Relaxed structures from a DFT study of the gas-phase addition WO2Cl2 + SiH4 → W(SiH3O)(OH)Cl2

They can include metastable forms and fragments. Learned potentials proposed many of the starting structures.

A free molecule (2 Cl, 4 H, 2 O, 1 Si and 1 W atoms, triplet), relaxed in ωB97X-D3(BJ):
10
pbc="F F F"
W -0.531 -0.494 1.126
Cl 0.775 1.154 2.03
Cl 0.146 -2.295 2.338
O -2.134 0.398 1.573
H -2.068 1.282 1.963
O -0.239 -0.642 -0.711
Si 0.796 0.013 -1.838
H 0.302 1.359 -2.213
H 0.798 -0.884 -3.017
H 2.155 0.109 -1.253

A free molecule (2 Cl, 4 H, 2 O, 1 Si and 1 W atoms, singlet), relaxed in ωB97X-D3(BJ):
10
pbc="F F F"
W 0.735 -0.934 0.601
Cl 1.966 0.608 1.728
Cl -0.525 -2.818 0.722
O 2.201 -1.768 -0.143
H 2.673 -1.815 -0.978
O -0.725 0.184 0.489
Si -1.432 1.382 -0.415
H -2.848 1.493 0.002
H -1.337 1.018 -1.849
H -0.708 2.65 -0.157
